Relaxed structures from a DFT study of interstitial C near the interface of SiO2 on 4H-SiC(1-100)

They can include metastable forms and reference structures, such as a clean host or a free molecule. Learned potentials proposed many of the starting structures, and made any amorphous part.

A periodic cell (C81H4O69Si112, charge +1, net moment 1 μB), relaxed in r2SCAN:
266
Lattice="12.3112 0 0 0 10.0772 0 -0.1149 0.7693 25.09" pbc="T T T"
Si 4.529 5.295 0.15
C 4.605 7.209 0.129
Si 7.623 5.181 0.167
C 7.761 7.087 0.179
C 1.489 7.2 0.211
H 3.034 10.051 0.153
Si 10.748 5.159 0.327
Si 1.479 5.309 0.287
C 10.742 7.052 0.349
C 6.074 4.595 1.035
Si 6.162 7.792 1.026
Si 6.095 2.711 1.118
Si 12.294 2.669 1.14
Si 3.027 2.801 1.106
C 9.152 4.559 1.111
Si 3.055 7.782 1.1
C 6.166 9.675 1.139
Si 9.183 2.715 1.207
C 12.299 4.554 1.152
C 3.034 4.695 1.164
Si 9.212 7.778 1.171
Si 12.281 7.779 1.157
C 3.042 9.65 1.177
C 9.191 9.673 1.159
C 12.233 9.657 1.174
Si 1.497 0.214 2.018
Si 4.592 0.224 1.999
C 1.527 2.106 2.016
C 4.551 2.122 1.991
Si 7.662 0.21 2.066
Si 10.721 0.205 2.074
C 7.631 2.106 2.053
C 10.74 2.1 2.058
C 6.144 7.138 2.831
Si 6.106 5.239 2.85
Si 9.176 5.233 2.891
Si 12.276 5.221 2.92
Si 3.041 5.272 2.922
C 9.202 7.13 2.926
C 12.281 7.123 2.921
C 3.049 7.16 2.895
Si 1.509 2.727 3.797
Si 4.568 2.732 3.78
Si 7.646 2.728 3.811
Si 10.735 2.724 3.817
C 1.503 4.617 3.814
C 4.582 4.623 3.786
C 7.639 4.616 3.782
C 10.721 4.612 3.796
Si 1.507 7.77 3.796
Si 4.598 7.775 3.755
Si 7.658 7.758 3.784
Si 10.742 7.754 3.81
C 7.663 9.646 3.829
C 10.729 9.643 3.837
C 1.496 9.657 3.804
C 4.591 9.663 3.786
Si 3.044 0.207 4.676
Si 6.119 0.211 4.687
Si 9.196 0.205 4.714
Si 12.274 0.206 4.7
C 3.043 2.102 4.69
C 6.107 2.105 4.685
C 9.19 2.102 4.711
C 12.276 2.103 4.696
Si 1.488 5.248 5.577
Si 10.726 5.247 5.57
Si 4.579 5.252 5.555
Si 7.651 5.251 5.558
C 1.5 7.144 5.584
C 4.589 7.149 5.552
C 7.658 7.142 5.569
C 10.735 7.139 5.589
C 6.114 4.619 6.448
Si 6.124 7.772 6.445
Si 3.036 2.727 6.458
Si 6.115 2.731 6.451
Si 9.195 2.729 6.483
Si 12.267 2.728 6.464
C 3.03 4.617 6.45
C 9.192 4.618 6.464
C 12.255 4.617 6.475
Si 3.046 7.77 6.451
Si 9.196 7.77 6.464
Si 12.269 7.764 6.476
C 3.041 9.657 6.464
C 6.123 9.659 6.468
C 9.198 9.658 6.493
C 12.271 9.652 6.482
C 1.489 2.1 7.348
C 4.589 2.104 7.342
Si 4.582 10.289 7.337
C 7.644 2.113 7.372
C 10.739 2.108 7.385
Si 1.497 10.283 7.355
Si 7.657 10.295 7.36
Si 10.741 10.286 7.377
Si 3.008 5.249 8.21
Si 6.111 5.26 8.204
Si 9.201 5.254 8.232
C 3.044 7.145 8.244
C 6.131 7.149 8.227
C 9.195 7.148 8.249
Si 12.243 5.245 8.253
C 12.258 7.137 8.266
Si 1.473 2.717 9.113
Si 4.58 2.728 9.099
Si 7.655 2.738 9.146
C 1.466 4.608 9.126
C 4.556 4.616 9.07
C 7.652 4.629 9.1
Si 1.494 7.762 9.131
Si 4.605 7.777 9.105
Si 7.662 7.791 9.122
C 1.49 9.648 9.142
C 4.59 9.659 9.116
C 7.662 9.673 9.144
Si 10.744 2.728 9.167
C 10.709 4.62 9.192
Si 10.719 7.764 9.162
C 10.745 9.653 9.164
C 3.037 2.067 9.921
C 9.19 2.09 10.015
Si 3.043 10.247 9.997
Si 6.116 10.288 10.015
Si 9.211 10.283 10.038
C -0.026 2.113 10.099
C 6.109 2.136 10.074
Si -0.034 10.285 10.07
Si 4.458 5.287 10.788
Si 7.705 5.344 10.809
Si 1.435 5.244 10.898
C 1.492 7.133 10.915
C 4.624 7.155 10.89
C 7.683 7.2 10.917
Si 10.707 5.255 10.998
C 10.699 7.148 10.972
Si 3.002 2.702 11.62
C 6.065 4.827 11.596
C 2.993 4.596 11.721
Si 9.208 2.669 11.775
C 9.097 4.551 11.807
Si 3.071 7.717 11.754
Si -0.051 7.768 11.8
Si 6.155 7.795 11.835
C 3.047 9.577 11.779
C 6.117 9.677 11.786
C 9.23 9.686 11.834
Si 6.035 2.535 11.92
Si -0.036 2.76 11.916
C 12.235 4.653 11.923
Si 9.189 7.825 11.865
C -0.031 9.632 11.868
C 4.432 2.045 12.654
C 7.678 2.05 12.745
C 1.578 2.057 12.659
C 10.722 2.091 12.707
Si 1.546 10.224 12.687
Si 4.544 10.232 12.684
Si 7.668 10.257 12.689
C 6.253 4.28 12.777
Si 10.765 10.296 12.788
O 3.277 6.942 13.202
O 8.905 4.842 13.253
O 12.202 7.108 13.301
Si 2.971 5.357 13.434
O 6.385 7.422 13.456
O 8.969 7.507 13.482
Si 0.048 5.512 13.619
H 10.652 2.477 13.733
O 2.058 2.541 13.97
Si 7.602 4.173 14
O 7.764 2.548 14.129
H 4.593 9.755 14.079
Si 3.692 2.784 14.175
O 1.544 5.269 14.171
O 7.609 9.643 14.195
O 1.736 9.698 14.204
O 3.974 4.413 14.313
Si 7.662 8.014 14.349
O 10.845 9.835 14.353
O 11.368 5.075 14.809
O 7.104 4.932 15.294
O 4.18 2.103 15.523
Si 1.779 8.966 15.648
O 2.819 7.71 15.718
O 7.684 7.736 15.945
O 0.253 8.488 15.929
Si 11.214 9.396 15.878
O 10.992 3.049 16.44
Si 11.257 4.646 16.37
O 5.114 6.369 16.373
O 9.971 8.654 16.547
Si 6.158 5.144 16.614
O 2.294 10.07 16.726
O 11.544 0.581 16.808
Si 4.024 7.49 16.802
Si 4.157 2.837 16.973
O 9.946 5.355 16.993
O 5.466 3.757 17.053
O 2.919 3.876 17.091
O 4.639 9 17.072
O 0.355 4.922 17.168
Si 8.552 8.329 17.242
Si 11.692 2.01 17.472
O 0.929 2.421 17.689
Si 3.588 10.11 17.715
Si 1.487 3.936 17.836
O 7.23 5.386 17.761
O 7.799 9.615 17.937
O 4.133 1.546 17.954
Si 8.791 5.54 18.128
O 3.31 7.037 18.188
O 8.817 7.167 18.374
O 11.041 2.13 18.937
O 9.025 4.348 19.219
O 3.175 9.527 19.167
O 1.779 4.339 19.367
Si 3.349 7.95 19.537
Si 8.04 10.191 19.479
O 9.617 9.786 19.587
O 7.915 1.776 19.765
O 4.833 7.742 20.129
Si 8.6 3.217 20.347
O 11.702 8.122 20.305
O 2.093 7.524 20.434
O 7.029 9.299 20.441
Si 11.3 2.122 20.542
Si 10.693 9.346 20.71
Si 1.195 4.325 20.876
O 0.213 3.051 21.022
Si 0.613 7.315 21.049
Si 6.125 8.053 21.048
O 11.578 10.674 21.021
O 9.921 2.716 21.143
O 0.365 5.712 21.078
O 6.952 6.663 21.222
O 7.803 4.159 21.441
O 2.443 4.143 21.927
O 9.683 8.962 21.905
Si 7.812 5.635 22.152
O 9.25 6.416 22.344
O 0.624 7.916 22.537
O 5.499 8.346 22.505
Si 9.38 7.892 23.044
O 2.937 8.975 23.083
Si 2.746 4.515 23.471
Si 1.405 8.807 23.613
Si 4.476 8.94 23.582
O 4.096 5.428 23.734
O 7.307 5.471 23.699
O 0.769 10.321 23.666
O 4.965 10.506 23.713
O 7.643 0.916 23.837
O 10.492 0.884 23.868
O 1.46 5.431 23.882
O 8.003 8.253 23.877
H 10.691 5.503 24.011
O 10.657 8.139 24.022
Si 6.167 1.135 24.53
Si 11.981 1.054 24.542
Si 9.068 1.224 24.576
O 2.859 3.272 24.553
O 5.954 2.744 24.73
O -0.096 2.673 24.751
O 9.077 2.845 24.797

A periodic cell (C81H4O69Si112, charge -2), relaxed in r2SCAN:
266
Lattice="12.3112 0 0 0 10.0772 0 -0.1149 0.7693 25.09" pbc="T T T"
C 4.598 7.18 0.135
Si 7.618 5.158 0.169
Si 4.525 5.267 0.156
C 7.758 7.062 0.182
C 1.481 7.168 0.21
H 3.025 10.015 0.15
Si 10.739 5.128 0.328
Si 1.471 5.277 0.285
C 10.739 7.02 0.359
C 6.069 4.564 1.026
Si 6.156 7.761 1.037
Si 12.284 2.634 1.132
Si 6.088 2.678 1.116
Si 3.019 2.767 1.098
C 9.143 4.526 1.101
C 12.291 4.519 1.137
Si 3.046 7.748 1.113
C 6.157 9.643 1.136
Si 9.173 2.682 1.203
C 3.026 4.662 1.153
Si 9.206 7.745 1.182
Si 12.274 7.745 1.169
C 3.032 9.616 1.173
C 9.181 9.639 1.157
C 12.223 9.623 1.169
Si 1.488 0.179 2.023
Si 4.581 0.188 2.005
C 1.517 2.071 1.997
C 4.541 2.087 1.975
C 7.623 2.071 2.041
C 10.732 2.066 2.042
Si 7.653 0.175 2.075
Si 10.711 0.172 2.079
C 6.136 7.102 2.827
Si 3.03 5.233 2.923
Si 6.098 5.202 2.857
Si 9.165 5.196 2.895
Si 12.265 5.184 2.917
C 3.038 7.122 2.891
C 9.192 7.093 2.923
C 12.271 7.086 2.916
Si 1.495 2.689 3.79
Si 4.556 2.693 3.778
Si 7.636 2.69 3.811
Si 10.724 2.688 3.813
C 1.489 4.578 3.795
C 4.57 4.584 3.773
C 7.63 4.578 3.77
C 10.713 4.575 3.778
Si 1.495 7.731 3.806
Si 4.587 7.735 3.768
Si 7.648 7.719 3.799
Si 10.73 7.716 3.819
C 1.483 9.619 3.794
C 4.58 9.623 3.778
C 7.652 9.608 3.822
C 10.718 9.606 3.827
Si 3.031 0.165 4.682
Si 6.107 0.168 4.697
Si 9.184 0.166 4.722
Si 12.261 0.168 4.705
C 3.024 2.06 4.663
C 6.095 2.062 4.662
C 9.183 2.064 4.689
C 12.263 2.065 4.679
C 4.576 7.104 5.544
Si 1.471 5.207 5.573
Si 4.568 5.207 5.564
Si 7.639 5.205 5.568
Si 10.71 5.209 5.57
C 1.484 7.103 5.574
C 7.644 7.099 5.563
C 10.72 7.1 5.579
Si 3.017 2.683 6.444
Si 6.102 2.685 6.445
C 3.007 4.573 6.421
C 6.101 4.573 6.435
C 9.186 4.58 6.443
Si 9.179 2.694 6.478
Si 12.248 2.691 6.465
C 12.24 4.579 6.456
Si 3.032 7.722 6.463
Si 6.11 7.721 6.468
Si 9.18 7.725 6.481
Si 12.251 7.725 6.483
C 3.023 9.61 6.452
C 6.109 9.609 6.457
C 9.185 9.616 6.481
C 12.254 9.614 6.47
C 4.559 2.044 7.286
C 1.469 2.06 7.327
C 7.638 2.064 7.33
Si 4.57 10.231 7.349
C 10.723 2.072 7.371
Si 1.482 10.242 7.357
Si 10.721 10.249 7.383
Si 7.641 10.25 7.372
Si 2.995 5.2 8.202
Si 6.111 5.198 8.232
Si 9.17 5.21 8.246
C 3.026 7.096 8.23
C 6.116 7.094 8.224
C 9.177 7.106 8.241
Si 12.221 5.208 8.252
C 12.236 7.101 8.256
Si 4.564 2.668 9.05
C 4.518 4.548 9.011
Si 1.456 2.679 9.109
Si 7.625 2.705 9.121
C 1.444 4.568 9.105
C 7.659 4.581 9.086
Si 1.48 7.72 9.126
Si 4.599 7.701 9.147
C 1.472 9.609 9.127
C 4.572 9.585 9.107
C 7.649 9.62 9.127
Si 10.712 2.7 9.176
C 10.7 4.59 9.174
Si 7.637 7.738 9.162
Si 10.688 7.73 9.17
C 10.725 9.621 9.153
C 3.017 2.021 9.885
C 6.072 2.029 9.928
C 9.163 2.06 10.003
Si 3.039 10.199 9.99
Si 6.104 10.21 10.048
Si 9.177 10.257 10.04
C 12.264 2.08 10.087
Si 12.257 10.252 10.063
Si 4.485 5.165 10.776
Si 1.417 5.213 10.889
C 4.594 7.038 10.884
C 1.468 7.104 10.896
C 7.661 7.13 10.903
Si 7.567 5.241 10.952
Si 10.663 5.237 10.989
C 10.667 7.137 10.976
C 5.986 4.489 11.5
Si 3.004 2.673 11.592
Si 6.006 2.683 11.683
C 2.948 4.556 11.691
Si 3.086 7.668 11.726
Si 9.162 2.676 11.783
C 9.118 4.533 11.808
Si 12.24 7.745 11.777
C 3.047 9.54 11.761
C 6.12 9.631 11.801
C 9.186 9.689 11.829
Si -0.054 2.733 11.918
C 12.207 4.631 11.91
Si 9.101 7.811 11.857
C -0.047 9.607 11.855
Si 6.16 7.272 12.11
C 1.577 2.022 12.635
C 4.468 2.058 12.573
C 7.551 2.17 12.628
C 6.408 5.441 12.631
Si 1.551 10.197 12.649
Si 4.59 10.232 12.631
C 10.698 2.057 12.7
Si 7.591 10.353 12.676
Si 10.729 10.268 12.765
O 3.224 6.918 13.197
O 9.066 4.767 13.277
O 12.214 7.096 13.288
Si 2.977 5.315 13.392
O 8.894 7.555 13.504
Si 0.056 5.498 13.592
H 10.622 2.462 13.719
O 6.304 7.748 13.749
Si 7.464 4.598 13.788
O 2.097 2.488 13.941
O 7.301 2.928 13.871
Si 3.751 2.762 14.086
O 1.544 5.223 14.149
H 4.535 9.821 14.052
O 1.708 9.688 14.186
O 7.748 9.846 14.241
O 3.971 4.389 14.295
O 10.846 9.774 14.343
Si 7.686 8.222 14.417
O 11.403 5.135 14.842
O 7.277 5.05 15.335
O 4.207 2.108 15.477
Si 1.813 8.986 15.622
O 2.863 7.742 15.716
Si 11.27 9.43 15.863
O 7.776 7.901 16.015
O 0.296 8.505 15.971
Si 11.298 4.729 16.387
O 5.173 6.411 16.391
O 11.009 3.139 16.502
Si 6.255 5.197 16.562
O 11.657 0.678 16.691
O 10.074 8.772 16.704
O 2.338 10.104 16.694
Si 4.087 7.533 16.77
Si 4.227 2.887 16.886
O 5.536 3.803 16.982
O 2.986 3.924 17.066
O 10.023 5.464 17.06
O 4.694 9.047 17.057
O 0.412 4.983 17.185
Si 8.622 8.422 17.305
Si 11.753 2.06 17.442
O 0.979 2.483 17.699
Si 3.642 10.173 17.66
Si 1.56 3.992 17.804
O 7.254 5.441 17.799
O 4.19 1.607 17.906
O 7.83 9.692 18.007
Si 8.815 5.614 18.137
O 3.362 7.1 18.174
O 8.842 7.237 18.436
O 11.096 2.077 18.919
O 3.228 9.604 19.132
O 9.062 4.404 19.229
O 1.87 4.381 19.346
Si 3.388 8.029 19.499
Si 8.061 10.248 19.533
O 9.638 9.854 19.653
O 7.931 1.83 19.808
O 4.857 7.816 20.137
Si 8.641 3.27 20.341
O 11.734 8.168 20.301
O 2.125 7.612 20.406
Si 11.344 2.141 20.515
O 7.058 9.351 20.509
Si 10.728 9.383 20.74
Si 1.25 4.354 20.831
O 0.259 3.085 20.966
O 0.423 5.746 21.026
Si 0.654 7.352 21.017
O 9.976 2.764 21.116
Si 6.144 8.089 21.066
O 11.614 10.71 21.062
O 6.967 6.691 21.222
O 7.828 4.182 21.446
O 2.47 4.152 21.912
O 9.728 8.962 21.929
Si 7.822 5.657 22.15
O 9.267 6.423 22.335
O 0.642 7.902 22.525
O 5.508 8.328 22.53
Si 9.404 7.887 23.055
O 2.938 8.956 23.092
Si 2.749 4.504 23.467
Si 1.406 8.782 23.625
Si 4.473 8.915 23.601
O 4.098 5.414 23.729
O 7.31 5.476 23.688
O 0.764 10.293 23.665
O 4.956 10.486 23.714
O 7.635 0.884 23.835
O 10.481 0.851 23.868
O 1.457 5.414 23.868
O 8.021 8.235 23.88
H 10.677 5.489 24.006
O 10.679 8.116 24.032
Si 11.971 1.02 24.546
Si 6.161 1.105 24.538
O 2.854 3.251 24.534
Si 9.058 1.189 24.584
O -0.107 2.64 24.736
O 5.951 2.716 24.72
O 9.067 2.813 24.786

A periodic cell (C81H4O69Si112, charge +2), relaxed in HSE06:
266
Lattice="12.3112 0 0 0 10.0772 0 -0.1149 0.7693 25.09" pbc="T T T"
Si 7.619 5.166 0.179
Si 4.526 5.276 0.164
C 7.763 7.07 0.196
C 1.489 7.178 0.238
C 4.607 7.188 0.152
H 3.037 10.022 0.172
Si 10.74 5.14 0.34
Si 1.478 5.29 0.304
C 10.738 7.032 0.363
Si 6.165 7.768 1.041
Si 12.29 2.644 1.147
Si 6.095 2.69 1.134
Si 3.025 2.782 1.11
C 9.146 4.537 1.131
C 6.072 4.574 1.054
Si 3.057 7.757 1.116
Si 9.182 2.693 1.224
C 12.293 4.53 1.161
C 3.035 4.674 1.181
Si 9.212 7.754 1.191
Si 12.278 7.756 1.17
C 3.043 9.625 1.197
C 9.19 9.649 1.183
C 12.231 9.634 1.193
C 6.167 9.652 1.162
Si 1.494 0.189 2.025
Si 4.593 0.2 2.009
C 1.525 2.081 2.02
C 4.549 2.099 2.003
Si 7.664 0.186 2.081
Si 10.721 0.182 2.087
C 7.631 2.082 2.07
C 10.741 2.076 2.072
Si 3.041 5.249 2.93
Si 6.107 5.215 2.859
Si 9.177 5.21 2.902
Si 12.268 5.197 2.917
C 3.052 7.135 2.916
C 6.148 7.113 2.852
C 9.206 7.104 2.948
C 12.28 7.096 2.936
Si 1.502 2.697 3.788
Si 4.567 2.705 3.781
Si 7.652 2.701 3.817
Si 10.738 2.699 3.822
C 1.494 4.587 3.805
C 4.584 4.597 3.805
C 7.637 4.589 3.8
C 10.721 4.587 3.81
Si 1.506 7.745 3.8
Si 7.664 7.734 3.794
Si 10.745 7.73 3.823
Si 4.603 7.75 3.761
C 1.494 9.63 3.813
C 4.594 9.637 3.801
C 7.668 9.621 3.846
C 10.733 9.617 3.852
Si 3.041 0.174 4.671
Si 6.124 0.187 4.687
Si 9.203 0.179 4.723
Si 12.276 0.18 4.707
C 3.034 2.069 4.679
C 6.109 2.083 4.688
C 9.197 2.078 4.717
C 12.278 2.078 4.704
Si 1.459 5.224 5.544
Si 4.578 5.236 5.559
Si 7.669 5.224 5.56
Si 10.728 5.224 5.576
C 1.501 7.113 5.595
C 4.597 7.124 5.569
C 7.669 7.112 5.586
C 10.743 7.113 5.605
Si 3.014 2.679 6.429
Si 6.131 2.685 6.446
C 3.008 4.581 6.409
Si 3.049 7.737 6.45
Si 6.139 7.756 6.437
Si 9.21 2.702 6.481
Si 12.265 2.701 6.467
C 6.106 4.588 6.487
C 9.199 4.595 6.485
C 12.257 4.593 6.489
Si 9.211 7.745 6.48
Si 12.273 7.742 6.488
C 3.032 9.614 6.465
C 6.139 9.627 6.469
C 9.211 9.631 6.502
C 12.276 9.627 6.492
C 4.576 2.017 7.266
Si 4.583 10.202 7.312
C 1.49 2.073 7.353
C 7.66 2.08 7.356
C 10.746 2.087 7.395
Si 1.498 10.251 7.364
Si 7.676 10.262 7.363
Si 10.75 10.265 7.389
Si 2.798 5.26 8.102
Si 6.368 5.331 8.153
C 6.169 7.157 8.239
Si 9.255 5.235 8.258
Si 12.223 5.228 8.268
C -0.039 7.116 8.284
C 3.057 7.099 8.26
C 9.219 7.126 8.268
C 4.208 4.286 8.884
Si 4.55 2.4 9.031
Si 1.459 2.677 9.118
Si 7.677 2.7 9.117
C 7.721 4.594 9.133
C 4.594 9.614 9.121
C 7.689 9.65 9.146
Si 10.751 2.707 9.18
C 1.442 4.577 9.155
C 10.734 4.601 9.219
Si 1.5 7.745 9.156
Si 4.624 7.722 9.154
Si 7.708 7.776 9.166
Si 10.738 7.756 9.186
C 1.496 9.622 9.151
C 10.76 9.642 9.174
C 5.064 4.917 9.552
C 3.016 2.012 9.932
C 6.1 2.094 9.968
C 9.196 2.083 10.023
Si 3.038 10.187 10.03
Si 6.146 10.259 10.005
C -0.021 2.094 10.109
Si -0.026 10.268 10.092
Si 9.231 10.28 10.052
Si 1.503 5.255 10.929
Si 7.693 5.259 10.895
C 1.532 7.139 10.935
C 7.693 7.154 10.942
Si 10.745 5.264 11.024
C 4.68 7.181 10.985
C 10.722 7.157 10.991
Si 4.749 5.362 11.364
Si 3.057 2.706 11.627
Si 6.079 2.692 11.756
Si 9.234 2.69 11.794
C 3.072 4.607 11.76
C 9.162 4.57 11.808
Si 3.095 7.726 11.809
Si -0.027 7.771 11.818
C 3.079 9.584 11.814
C 6.157 9.715 11.77
C 9.239 9.705 11.837
Si -0.003 2.76 11.927
C -0.018 4.657 11.928
Si 9.196 7.833 11.887
Si 6.217 7.861 11.86
C -0.007 9.634 11.887
C 6.292 4.568 11.983
C 4.525 2.106 12.607
C 7.634 2.129 12.644
C 1.627 2.071 12.654
C 10.753 2.094 12.715
Si 1.57 10.24 12.711
Si 4.604 10.295 12.67
Si 7.681 10.343 12.682
Si 10.777 10.3 12.806
O 8.792 4.917 13.182
O 3.289 6.91 13.234
O 12.238 7.103 13.307
Si 2.955 5.334 13.504
O 6.402 7.526 13.47
O 8.977 7.567 13.504
Si 7.273 4.42 13.622
Si 0.058 5.511 13.635
H 10.68 2.486 13.739
O 2.125 2.56 13.928
O 7.389 2.8 13.909
H 4.648 9.832 14.068
Si 3.763 2.788 14.153
O 1.537 5.254 14.221
O 1.744 9.734 14.229
O 7.632 9.735 14.187
O 4.004 4.416 14.331
Si 7.679 8.11 14.361
O 10.831 9.83 14.362
O 11.362 5.082 14.804
O 6.709 5.107 14.92
O 4.202 2.089 15.501
O 2.804 7.757 15.735
Si 1.771 9.013 15.684
O 7.67 7.828 15.94
O 0.245 8.533 15.946
Si 11.195 9.42 15.902
Si 11.317 4.678 16.381
Si 6.111 5.178 16.431
O 5.073 6.421 16.431
O 11.008 3.094 16.454
O 9.962 8.684 16.596
O 11.525 0.628 16.789
Si 3.994 7.54 16.837
O 2.292 10.108 16.76
Si 4.194 2.846 16.945
O 5.479 3.794 16.966
O 2.945 3.858 17.088
O 0.437 4.932 17.127
O 10.096 5.445 17.08
O 4.629 9.037 17.091
O 7.391 5.307 17.347
Si 8.524 8.364 17.263
Si 11.692 2.04 17.478
O 0.928 2.434 17.705
Si 3.597 10.152 17.737
Si 1.522 3.933 17.837
O 4.18 1.575 17.944
Si 8.801 5.544 18.048
O 7.783 9.646 17.965
O 3.261 7.112 18.214
O 8.708 7.157 18.357
O 11.031 2.139 18.935
O 8.902 4.371 19.172
O 3.195 9.594 19.198
O 1.8 4.342 19.367
Si 8.012 10.213 19.507
Si 3.333 8.014 19.563
O 9.582 9.794 19.631
O 7.884 1.793 19.786
O 4.81 7.768 20.154
Si 8.556 3.249 20.327
O 11.69 8.165 20.353
Si 11.276 2.163 20.537
O 2.076 7.612 20.462
O 7.002 9.319 20.465
Si 10.668 9.379 20.748
Si 1.199 4.342 20.867
O 0.195 3.087 21.011
O 11.528 0.646 21.052
O 9.901 2.79 21.106
O 0.389 5.74 21.057
Si 0.606 7.346 21.064
Si 6.105 8.072 21.063
O 6.93 6.683 21.245
O 7.775 4.181 21.44
O 2.432 4.145 21.937
O 9.674 8.974 21.951
Si 7.788 5.646 22.16
O 9.226 6.423 22.366
O 5.49 8.354 22.527
O 0.621 7.892 22.575
Si 9.367 7.89 23.068
O 2.932 8.97 23.126
Si 2.742 4.503 23.479
Si 1.402 8.79 23.637
Si 4.471 8.933 23.606
O 7.298 5.468 23.715
O 0.763 10.299 23.694
O 4.089 5.413 23.755
O 4.957 10.496 23.752
O 7.641 0.898 23.868
O 10.486 0.864 23.901
O 1.458 5.412 23.907
O 8 8.243 23.922
H 10.668 5.485 24.023
O 10.641 8.114 24.054
Si 11.975 1.032 24.559
Si 6.167 1.117 24.552
Si 9.064 1.204 24.6
O 2.858 3.261 24.564
O -0.102 2.648 24.768
O 5.956 2.724 24.754
O 9.075 2.823 24.821
